Relaxed surfaces of Hf2Mn3Ir (R-3m)

Miller indices refer to the conventional cell with roughly a = 5.0 Å, c = 12.6 Å. A slab's termination, or an adsorbate's site, needn't be the most stable one. Unless it was free, the lattice is the bulk crystal's, which may come from another functional.

A (0001) slab (12 Hf, 6 Ir and 18 Mn atoms), relaxed in r2SCAN with the first 12 atoms held:
36
Lattice="5.045 0 0 0 8.8532 0 0 0 26.241" pbc="T T F"
Hf 0.048 2.856 11.78
Hf 2.571 7.283 11.78
Ir 2.477 4.321 12.319
Ir 4.999 8.748 12.319
Hf 2.571 1.359 12.858
Hf 0.048 5.786 12.858
Mn 0.032 1.352 14.459
Mn 1.22 3.533 14.456
Mn 3.742 3.598 14.461
Mn 2.555 5.779 14.459
Mn 1.22 8.024 14.461
Mn 3.742 7.96 14.456
Hf 2.505 4.351 7.657
Hf 5.027 8.778 7.657
Ir 2.429 1.402 8.042
Ir 4.952 5.828 8.042
Hf 0.059 2.841 8.67
Hf 2.581 7.267 8.67
Mn 1.23 0.615 10.191
Mn 3.747 0.677 10.166
Mn 2.549 2.868 10.161
Mn 3.752 5.042 10.191
Mn 1.225 5.104 10.166
Mn 0.027 7.295 10.161
Hf 2.568 1.358 16.016
Hf 0.046 5.785 16.016
Ir 5.002 2.824 16.589
Ir 2.479 7.251 16.589
Hf 2.548 4.274 17.091
Hf 0.026 8.7 17.091
Mn 3.686 2.001 18.695
Mn 1.178 2.062 18.711
Mn 5.025 4.289 18.716
Mn 1.164 6.428 18.695
Mn 3.7 6.489 18.711
Mn 2.502 8.715 18.716

A (01-12) slab (12 Hf, 6 Ir and 18 Mn atoms), relaxed in r2SCAN with the first 12 atoms held:
36
Lattice="5.1923 0 0 0.125 10.189 0 0 0 24.9854" pbc="T T F"
Mn 4.125 3.743 11.113
Mn 4.188 8.838 11.113
Mn 4.065 1.261 11.151
Mn 4.128 6.355 11.151
Hf 1.511 2.543 12.066
Hf 1.573 7.638 12.066
Ir 0.313 5.033 12.902
Mn 2.914 5.063 12.89
Ir 0.375 10.128 12.902
Mn 2.976 10.158 12.89
Hf 4.153 2.523 13.872
Hf 4.216 7.617 13.872
Mn 1.445 3.836 7.541
Mn 1.508 8.93 7.541
Mn 1.383 1.156 7.557
Mn 1.445 6.25 7.557
Hf 3.974 0.006 8.596
Hf 4.037 5.1 8.596
Mn 0.15 2.534 9.245
Mn 0.212 7.629 9.245
Ir 2.747 2.504 9.295
Ir 2.81 7.599 9.295
Hf 1.472 5.093 10.267
Hf 1.534 10.188 10.267
Mn 1.602 1.186 14.715
Mn 1.665 6.28 14.715
Mn 1.616 3.796 14.794
Mn 1.678 8.891 14.794
Hf 4.279 5.059 15.603
Hf 4.341 10.153 15.603
Ir 3.011 2.425 16.459
Ir 3.073 7.52 16.459
Mn 0.335 2.482 16.623
Mn 0.397 7.576 16.623
Hf 1.849 5.056 17.246
Hf 1.912 10.15 17.246

A (10-11) slab (8 Hf, 4 Ir and 12 Mn atoms, net moment 0.1 μB), relaxed in r2SCAN with the first 8 atoms held:
24
Lattice="5.045 0 0 2.5225 4.5384 0 0 0 30.167" pbc="T T F"
Hf 2.571 2.926 13.266
Mn 5.077 1.415 13.792
Hf 5.093 4.441 14.319
Mn 1.22 2.143 15.848
Mn 3.742 2.159 15.911
Ir 2.477 4.421 15.88
Hf 5.093 4.4 17.44
Mn 2.555 2.888 17.967
Mn 3.78 3.886 7.374
Mn 6.295 3.858 7.548
Ir 2.572 1.678 7.817
Hf 5.12 1.486 9.056
Mn 5.071 4.465 9.636
Hf 2.571 2.98 10.161
Mn 1.215 0.687 11.737
Mn 3.739 0.66 11.679
Ir 4.992 2.936 11.689
Hf 5.097 1.37 18.468
Mn 3.758 3.635 20.034
Ir 2.478 1.374 20.076
Mn 6.238 3.656 20.055
Hf 5.048 1.315 21.504
Mn 5.051 4.327 22.305
Hf 2.555 2.828 22.465

A (01-15) slab (12 Hf, 6 Ir and 18 Mn atoms, net moment 0.2 μB), relaxed in r2SCAN with the first 12 atoms held:
36
Lattice="5.045 0 0 2.5225 8.4986 0 0 0 27.5317" pbc="T T F"
Hf 2.571 7.911 11.958
Mn 3.742 2.095 12.244
Mn 1.22 2.154 12.216
Ir 4.999 6.374 12.23
Hf 2.571 4.837 12.502
Mn 2.555 0.212 13.345
Hf 5.093 4.087 14.187
Mn 6.265 6.828 14.445
Ir 2.477 2.549 14.459
Mn 3.742 6.77 14.473
Hf 5.093 1.012 14.731
Mn 2.555 4.887 15.574
Mn 1.229 1.25 7.723
Mn 3.684 1.311 7.718
Hf 5.205 6.971 7.652
Ir 2.387 5.243 7.918
Hf 5.002 3.979 8.186
Mn 2.576 7.82 8.822
Hf 2.551 3.269 9.823
Ir 5.002 1.701 9.976
Mn 3.768 5.967 9.981
Mn 6.283 5.932 10.055
Hf 2.582 0.135 10.261
Mn 5.067 4.036 11.132
Hf 2.579 0.285 16.438
Mn 3.758 2.991 16.643
Mn 1.247 2.946 16.692
Ir 2.474 7.218 16.707
Hf 5.085 5.66 16.896
Mn 5.085 1.077 17.843
Hf 2.511 4.933 18.549
Ir 4.995 3.541 18.827
Mn 3.735 7.69 18.942
Mn 6.197 7.603 18.971
Hf 2.665 1.948 19.068
Mn 4.982 5.593 20.203

A (02-21) slab (20 Hf, 10 Ir and 30 Mn atoms), relaxed in r2SCAN with the first 22 atoms held:
60
Lattice="9.0768 0 0 2.9471 9.7543 0 0 0 24.9068" pbc="T T F"
Ir 4.538 1.281 10.93
Ir 6.012 6.158 10.93
Hf 1.494 4.871 11.818
Hf 2.968 9.748 11.818
Mn 6.8 1.909 12.029
Mn 2.277 1.962 11.997
Mn 3.751 6.839 11.997
Mn 8.273 6.786 12.029
Mn 7.544 4.412 12.076
Mn 9.018 9.289 12.076
Hf 4.518 3.97 12.362
Hf 5.991 8.847 12.362
Ir 9.077 2.586 13.089
Ir 10.55 7.463 13.089
Hf 4.559 1.298 13.977
Hf 6.033 6.175 13.977
Mn 1.532 0.84 14.235
Mn 2.261 3.213 14.188
Mn 6.816 3.267 14.156
Mn 3.006 5.717 14.235
Mn 3.735 8.091 14.188
Mn 8.289 8.144 14.156
Mn 3.89 4.128 7.574
Mn 5.364 9.005 7.574
Mn 7.521 1.839 7.706
Hf 1.537 2.25 7.665
Mn 8.231 4.164 7.686
Mn 8.995 6.716 7.706
Hf 3.011 7.127 7.665
Mn 9.705 9.041 7.686
Hf 4.491 1.371 8.196
Hf 5.965 6.249 8.196
Ir 1.475 4.861 8.659
Ir 2.948 9.738 8.659
Hf 6.034 3.532 9.73
Hf 7.508 8.409 9.73
Mn 2.242 0.622 9.834
Mn 6.831 0.635 9.82
Mn 3.715 5.499 9.834
Mn 8.305 5.513 9.82
Mn 3.007 3.119 9.871
Mn 4.481 7.996 9.871
Hf 9.067 2.663 10.212
Hf 10.54 7.54 10.212
Hf 7.615 0.385 14.492
Hf 9.089 5.262 14.492
Ir 4.531 3.897 15.248
Ir 6.005 8.774 15.248
Hf 9.09 2.583 16.13
Hf 10.564 7.46 16.13
Mn 6.785 4.553 16.341
Mn 8.259 9.43 16.341
Hf 3.09 1.649 16.49
Mn 6.028 2.149 16.456
Mn 2.334 4.561 16.453
Hf 4.564 6.526 16.49
Mn 7.501 7.026 16.456
Mn 3.807 9.438 16.453
Ir 7.639 0.291 17.044
Ir 9.113 5.168 17.044

A (11-20) slab (20 Hf, 10 Ir and 30 Mn atoms), relaxed in r2SCAN with the first 24 atoms held:
60
Lattice="8.8532 0 0 -3.0215 8.5592 0 0 0 26.3555" pbc="T T F"
Mn -0.723 2.143 11.288
Mn 3.639 2.137 11.288
Mn 2.193 6.422 11.288
Mn 6.555 6.417 11.288
Ir 4.427 0 12.545
Ir -1.511 4.28 12.545
Hf 1.465 0.539 12.639
Mn 5.885 2.14 12.623
Hf 1.451 3.74 12.639
Hf 4.381 4.819 12.639
Mn -0.053 6.419 12.623
Hf 4.367 8.02 12.639
Mn 3.703 2.143 13.811
Mn 8.066 2.137 13.811
Mn -2.234 6.422 13.811
Mn 2.128 6.417 13.811
Ir 0 0 15.067
Mn 1.458 2.14 15.146
Ir 2.916 4.28 15.067
Mn 4.374 6.419 15.146
Hf 5.892 0.539 15.161
Hf 5.877 3.74 15.161
Hf -0.046 4.819 15.161
Hf -0.06 8.02 15.161
Mn 5.885 2.14 7.381
Mn -0.053 6.419 7.381
Hf 1.574 0.586 7.731
Hf 1.342 3.693 7.731
Hf 4.49 4.866 7.731
Hf 4.258 7.973 7.731
Ir 4.427 0 7.843
Ir -1.511 4.28 7.843
Mn 8.083 2.053 8.691
Mn 3.686 2.227 8.691
Mn 2.146 6.332 8.691
Mn -2.251 6.506 8.691
Ir 0 0 10.025
Ir 2.916 4.28 10.025
Hf 5.884 0.556 10.131
Mn 1.458 2.14 10.093
Hf 5.885 3.723 10.131
Hf -0.054 4.836 10.131
Mn 4.374 6.419 10.093
Hf -0.052 8.003 10.131
Mn -0.736 2.127 16.348
Mn 3.652 2.153 16.348
Mn 2.18 6.406 16.348
Mn 6.568 6.433 16.348
Ir 4.427 0 17.502
Ir -1.511 4.28 17.502
Hf 1.448 0.447 17.58
Hf 1.468 3.833 17.58
Hf 4.364 4.726 17.58
Hf 4.384 8.112 17.58
Mn 5.885 2.14 17.788
Mn -0.053 6.419 17.788
Mn -0.528 2.143 18.889
Mn 3.444 2.137 18.889
Mn 2.388 6.423 18.889
Mn 6.36 6.416 18.889

A (10-14) slab (16 Hf, 8 Ir and 24 Mn atoms), relaxed in r2SCAN with the first 24 atoms held:
48
Lattice="8.8651 0 0 2.968 8.3099 0 0 0 24.072" pbc="T T F"
Hf 6.492 1.344 10.128
Mn 9.454 1.773 10.095
Hf 3.545 2.374 10.139
Mn 7.972 3.924 10.125
Hf 3.544 5.499 10.128
Mn 6.505 5.927 10.095
Hf 9.461 6.529 10.139
Mn 5.024 8.079 10.125
Ir 5.71 3.824 11.383
Mn 10.115 3.842 11.378
Mn 7.167 7.997 11.378
Ir 11.626 7.979 11.383
Hf 2.011 1.271 12.723
Mn 4.973 1.699 12.689
Hf 7.929 2.301 12.734
Mn 3.491 3.851 12.72
Hf 7.928 5.426 12.723
Mn 10.889 5.854 12.689
Hf 4.98 6.456 12.734
Mn 9.408 8.006 12.72
Mn 5.634 3.769 13.972
Ir 10.094 3.751 13.977
Ir 7.145 7.906 13.977
Mn 11.551 7.924 13.972
Mn 5.052 1.843 7.522
Mn 3.547 3.971 7.514
Mn 10.968 5.998 7.522
Mn 9.464 8.126 7.514
Hf 2.148 1.4 7.706
Hf 8.064 5.555 7.706
Hf 8.039 2.46 7.755
Hf 5.09 6.615 7.755
Mn 5.771 3.937 8.677
Ir 10.161 3.891 8.746
Ir 7.213 8.046 8.746
Mn 11.688 8.092 8.677
Hf 3.496 2.204 15.153
Hf 9.413 6.359 15.153
Hf 6.48 1.274 15.329
Mn 9.349 1.62 15.323
Hf 3.531 5.429 15.329
Mn 6.401 5.775 15.323
Mn 7.875 3.784 15.395
Mn 4.927 7.939 15.395
Ir 5.313 3.504 16.38
Ir 11.23 7.659 16.38
Mn 1.424 3.837 16.631
Mn 7.341 7.992 16.631

A (11-23) slab (12 Hf, 6 Ir and 18 Mn atoms, net moment 0.5 μB), relaxed in r2SCAN with the first 12 atoms held:
36
Lattice="5.1923 0 0 2.5759 8.4702 0 0 0 27.2121" pbc="T T F"
Hf 4.216 3.407 11.846
Mn 1.674 1.826 12.044
Mn 2.976 6.124 12.041
Ir 5.568 6.092 12.039
Hf 4.252 0.334 12.394
Mn 1.677 4.172 13.193
Hf 4.278 8.015 14.019
Ir 3.054 2.229 14.212
Mn 5.655 2.261 14.214
Mn 6.929 6.434 14.217
Hf 4.315 4.942 14.567
Mn 4.356 0.31 15.366
Mn 4.062 0.961 7.558
Hf 1.445 2.728 7.625
Mn 5.295 5.452 7.556
Ir 2.563 5.398 7.984
Hf 4.044 8.048 8.163
Mn 4.102 3.438 8.799
Hf 6.709 7.278 9.657
Ir 5.525 1.494 9.799
Mn 2.937 1.522 9.851
Mn 4.203 5.689 9.9
Hf 1.597 4.208 10.259
Mn 4.187 8.046 11.02
Hf 1.767 4.149 16.131
Mn 4.427 2.568 16.374
Ir 3.088 6.829 16.413
Mn 5.694 6.865 16.39
Hf 1.8 1.071 16.728
Mn 4.426 4.924 17.586
Hf 4.458 0.221 18.348
Ir 6.056 3 18.375
Mn 3.373 2.949 18.636
Mn 4.441 7.2 18.638
Hf 1.778 5.678 18.711
Mn 1.782 1.087 19.774

A (10-17) slab (32 Hf, 16 Ir and 48 Mn atoms, net moment 5.4 μB), relaxed in r2SCAN:
96
Lattice="5.045 0 0 0 22.4256 0 0 0 28.516" pbc="T T F"
Mn 2.502 19.56 7.457
Hf 2.697 2.4 7.987
Hf 0.144 13.733 8.018
Mn 3.685 10.828 8.311
Mn 1.181 22.037 8.327
Mn 3.682 21.987 8.285
Mn 1.129 10.792 8.359
Ir 2.493 5.4 8.518
Ir 5.018 16.584 8.496
Hf 2.458 8.073 9.091
Hf 5.015 19.241 9.121
Mn 0.018 1.623 9.161
Mn 2.537 12.85 9.177
Hf 0 6.193 9.397
Hf 2.544 17.331 9.398
Ir 4.941 9.134 9.902
Ir 2.438 20.389 9.947
Mn 1.192 3.626 10.068
Mn 3.723 3.665 10.118
Mn 3.715 14.832 10.088
Mn 1.204 14.888 10.148
Hf 2.551 0.998 10.66
Hf 0.018 12.227 10.669
Mn 2.524 5.683 10.955
Mn 0.015 16.889 10.96
Hf 2.553 10.376 11.083
Hf 0.033 21.6 11.087
Ir 4.981 2.12 11.73
Mn 3.707 7.69 11.707
Mn 1.164 7.75 11.709
Ir 2.452 13.33 11.74
Mn 1.211 18.901 11.718
Mn 3.7 18.964 11.717
Hf 0.022 5.087 12.381
Hf 2.549 16.299 12.406
Mn 0.007 9.775 12.479
Mn 2.537 20.994 12.489
Hf 2.542 3.28 12.792
Hf 0.023 14.488 12.807
Mn 1.204 0.625 13.405
Mn 3.721 0.573 13.377
Mn 1.194 11.779 13.384
Mn 3.723 11.829 13.407
Ir 2.441 6.257 13.456
Ir 4.973 17.463 13.459
Hf 2.533 9.152 14.024
Hf 0.027 20.361 14.011
Mn 0.007 2.658 14.252
Mn 2.53 13.863 14.264
Hf 0.01 7.37 14.492
Hf 2.549 18.586 14.505
Mn 1.2 4.692 15.109
Mn 3.717 4.743 15.132
Ir 4.963 10.264 15.06
Mn 1.199 15.948 15.139
Mn 3.727 15.897 15.111
Ir 2.451 21.484 15.057
Hf 2.546 2.033 15.709
Hf 0.019 13.242 15.725
Mn 2.529 6.747 16.037
Mn 0.015 17.953 16.027
Hf 0.026 0.222 16.11
Hf 2.544 11.434 16.135
Ir 4.975 3.191 16.776
Mn 1.185 8.831 16.809
Mn 3.686 8.771 16.807
Ir 2.458 14.402 16.786
Mn 1.177 19.983 16.799
Mn 3.733 20.047 16.798
Hf 0.031 6.146 17.434
Hf 2.556 17.347 17.429
Mn 0.002 10.839 17.562
Mn 2.538 22.058 17.556
Hf 2.541 4.294 17.847
Hf 0.029 15.523 17.857
Mn 3.727 1.634 18.368
Mn 1.193 1.689 18.428
Mn 1.2 12.856 18.398
Mn 3.715 12.895 18.448
Ir 2.419 7.388 18.614
Ir 4.96 18.558 18.569
Hf 2.522 10.329 19.119
Hf 0.021 21.616 19.118
Mn 0.015 3.672 19.339
Hf 4.981 8.449 19.425
Mn 2.541 14.899 19.355
Hf 2.492 19.706 19.395
Ir 5.015 11.121 19.998
Ir 2.496 22.363 20.02
Mn 1.163 5.694 20.205
Mn 3.652 5.729 20.157
Mn 3.704 16.91 20.189
Mn 1.159 16.96 20.231
Hf 2.667 2.789 20.498
Hf 0.175 14.122 20.529
Mn 5.025 19.387 21.059

A (21-31) slab (16 Hf, 8 Ir and 24 Mn atoms, net moment 1.2 μB), relaxed in r2SCAN with the first 18 atoms held:
48
Lattice="5.1923 0 0 2.2854 11.1477 0 0 0 27.9975" pbc="T T F"
Hf 6.31 9.673 12.051
Mn 3.9 3.228 12.242
Hf 3.76 7.912 12.453
Ir 2.598 5.33 13.016
Mn 5.199 5.348 13.043
Mn 3.732 10.88 12.995
Hf 1.345 2.638 13.702
Mn 6.413 7.341 13.893
Hf 3.988 0.877 14.105
Mn 3.96 3.845 14.647
Ir 5.112 9.442 14.667
Mn 2.52 9.461 14.694
Hf 3.859 6.751 15.353
Mn 1.449 0.306 15.544
Hf 1.309 4.99 15.756
Mn 2.748 2.426 16.345
Ir 5.34 2.407 16.319
Mn 6.473 7.958 16.298
Hf 3.717 6.856 7.781
Mn 3.659 9.859 7.949
Mn 5.169 4.149 8.025
Ir 2.56 4.251 8.415
Hf 1.415 1.481 8.842
Mn 6.326 6.219 8.892
Hf 6.224 10.82 9.226
Mn 3.977 2.594 9.645
Ir 4.996 8.248 9.686
Mn 2.415 8.308 9.738
Hf 3.807 5.541 10.432
Mn 3.68 10.294 10.544
Hf 1.246 3.812 10.825
Mn 6.399 6.793 11.341
Mn 2.722 1.221 11.398
Ir 5.312 1.221 11.374
Hf 6.352 10.894 16.964
Mn 3.971 4.406 17.22
Hf 3.808 9.135 17.332
Mn 1.473 0.99 17.992
Ir 2.704 6.536 18.002
Mn 5.289 6.512 18.044
Hf 1.435 3.91 18.587
Mn 6.441 8.542 18.875
Hf 4.059 2.025 18.983
Ir 5.153 10.611 19.435
Mn 3.998 4.876 19.733
Mn 2.541 10.636 19.68
Hf 3.781 8.023 20.02
Mn 1.605 1.707 20.541

A (20-25) slab (28 Hf, 14 Ir and 42 Mn atoms), relaxed in r2SCAN with the first 30 atoms held:
84
Lattice="10.1898 0 0 2.569 11.2303 0 0 0 26.4265" pbc="T T F"
Mn 1.492 2.208 11.423
Mn 6.587 2.208 11.423
Mn 2.721 7.798 11.402
Mn 7.816 7.798 11.402
Mn 3.975 2.237 11.462
Mn 9.07 2.237 11.462
Hf 2.712 4.882 12.104
Hf 7.807 4.882 12.104
Ir 2.747 0.095 12.245
Ir 7.842 0.095 12.245
Hf 5.258 6.643 12.511
Hf 10.353 6.643 12.511
Mn 5.282 3.602 13.073
Mn 10.377 3.602 13.073
Mn 6.623 9.242 13.093
Mn 11.718 9.242 13.093
Mn 4.011 9.271 13.132
Mn 9.106 9.271 13.132
Hf 0.179 0.686 13.774
Hf 5.274 0.686 13.774
Ir 2.783 7.129 13.915
Ir 7.878 7.129 13.915
Hf 2.725 2.447 14.181
Hf 7.819 2.447 14.181
Mn 5.318 10.636 14.743
Mn 10.413 10.636 14.743
Mn 4.089 5.046 14.764
Mn 9.184 5.046 14.764
Mn 1.477 5.075 14.802
Mn 6.572 5.075 14.802
Hf 5.342 8.003 7.733
Hf 10.437 8.003 7.733
Mn 5.246 4.845 7.992
Mn 10.341 4.845 7.992
Mn 3.951 10.552 8.087
Mn 6.57 10.571 8.113
Mn 9.046 10.552 8.087
Mn 11.665 10.571 8.113
Hf 5.217 2.053 8.901
Hf 10.312 2.053 8.901
Ir 2.736 8.476 8.935
Ir 7.831 8.476 8.935
Hf 2.682 3.847 9.248
Hf 7.777 3.847 9.248
Mn 2.673 0.8 9.662
Mn 7.768 0.8 9.662
Mn 4.05 6.408 9.726
Mn 9.145 6.408 9.726
Mn 6.54 6.409 9.791
Mn 11.635 6.409 9.791
Hf 5.242 9.07 10.5
Hf 10.337 9.07 10.5
Ir 5.275 4.297 10.595
Ir 10.369 4.297 10.595
Hf 2.706 10.87 10.837
Hf 7.8 10.87 10.837
Hf 5.293 7.698 15.44
Hf 10.388 7.698 15.44
Ir 5.352 2.937 15.619
Ir 10.447 2.937 15.619
Hf 2.729 9.456 15.779
Hf 7.823 9.456 15.779
Mn 2.788 6.454 16.394
Mn 7.883 6.454 16.394
Mn 1.545 0.828 16.471
Mn 6.64 0.828 16.471
Mn 4.03 0.877 16.559
Mn 9.125 0.877 16.559
Hf 2.802 3.558 16.94
Hf 7.897 3.558 16.94
Ir 5.42 9.879 17.271
Ir 10.515 9.879 17.271
Hf 5.301 5.344 17.543
Hf 10.396 5.344 17.543
Mn 6.709 7.849 18.126
Mn 11.804 7.849 18.126
Mn 5.34 2.413 18.231
Mn 10.435 2.413 18.231
Mn 4.097 7.89 18.179
Mn 9.192 7.89 18.179
Hf 2.91 10.578 18.447
Hf 8.005 10.578 18.447
Ir 2.816 5.45 18.641
Ir 7.911 5.45 18.641

A (11-26) slab (28 Hf, 14 Ir and 42 Mn atoms), relaxed in r2SCAN with the first 30 atoms held:
84
Lattice="8.8532 0 0 -3.0215 13.2313 0 0 0 26.0009" pbc="T T F"
Mn 0.788 5.319 11.108
Mn 5.15 5.315 11.112
Mn -0.788 11.931 11.112
Mn 3.703 11.934 11.108
Hf 7.402 3.388 11.573
Hf 1.465 10.004 11.573
Ir 1.511 2.968 11.923
Ir 4.427 9.583 11.923
Mn 7.395 6.335 11.974
Mn 1.458 12.951 11.974
Hf 4.472 2.69 12.395
Hf -1.465 9.306 12.395
Mn 2.298 0.627 12.74
Mn 6.661 0.623 12.744
Mn 0.723 7.239 12.744
Mn 5.214 7.242 12.74
Hf 2.976 5.312 13.205
Hf 5.892 11.927 13.205
Mn 0.053 1.643 13.606
Ir 5.937 4.891 13.555
Mn 2.969 8.258 13.606
Ir 0 11.507 13.555
Hf 0.046 4.614 14.027
Hf 2.962 11.23 14.027
Mn 2.234 2.547 14.376
Mn 6.725 2.55 14.372
Mn 0.788 9.166 14.372
Mn 5.15 9.162 14.376
Hf 4.486 0.62 14.836
Hf -1.451 7.235 14.836
Mn 0.932 1.445 7.726
Mn 3.848 8.061 7.726
Mn 5.019 1.31 7.792
Hf 3.176 3.775 7.777
Mn -0.919 7.925 7.792
Hf 6.092 10.391 7.777
Hf 1.454 6.213 8.464
Hf 4.37 12.829 8.464
Mn 7.438 2.443 8.68
Mn 1.501 9.058 8.68
Ir 4.418 5.904 8.784
Ir -1.519 12.519 8.784
Hf 7.283 5.428 9.203
Hf 1.345 12.043 9.203
Mn 0.755 3.463 9.34
Mn 3.671 10.079 9.34
Mn 5.244 3.372 9.451
Mn -0.693 9.988 9.451
Hf 2.987 1.501 9.903
Hf 5.903 8.117 9.903
Ir 5.928 1.03 10.284
Ir -0.009 7.646 10.284
Mn 2.98 4.408 10.366
Mn 5.896 11.023 10.366
Hf 0.082 0.771 10.825
Hf 2.998 7.387 10.825
Ir 7.439 0.2 15.196
Mn 4.482 3.594 15.214
Ir 1.502 6.815 15.196
Mn -1.455 10.21 15.214
Hf 4.458 6.564 15.674
Hf -1.48 13.179 15.674
Mn 2.314 4.467 16.012
Mn 6.659 4.487 15.966
Mn 0.722 11.103 15.966
Mn 5.23 11.082 16.012
Hf 0.073 2.618 16.511
Hf 2.989 9.233 16.511
Ir 3.162 2.059 16.825
Ir 6.078 8.674 16.825
Mn 0.065 5.476 16.946
Mn 2.981 12.092 16.946
Hf 5.984 1.819 17.105
Hf 0.047 8.435 17.105
Mn 6.657 6.33 17.674
Mn 2.298 6.489 17.666
Mn 0.72 12.945 17.674
Mn 5.214 13.105 17.666
Hf 4.462 4.377 17.969
Hf -1.476 10.992 17.969
Ir 7.134 3.78 18.272
Ir 1.197 10.396 18.272
Mn 1.572 1.034 18.529
Mn 4.488 7.65 18.529
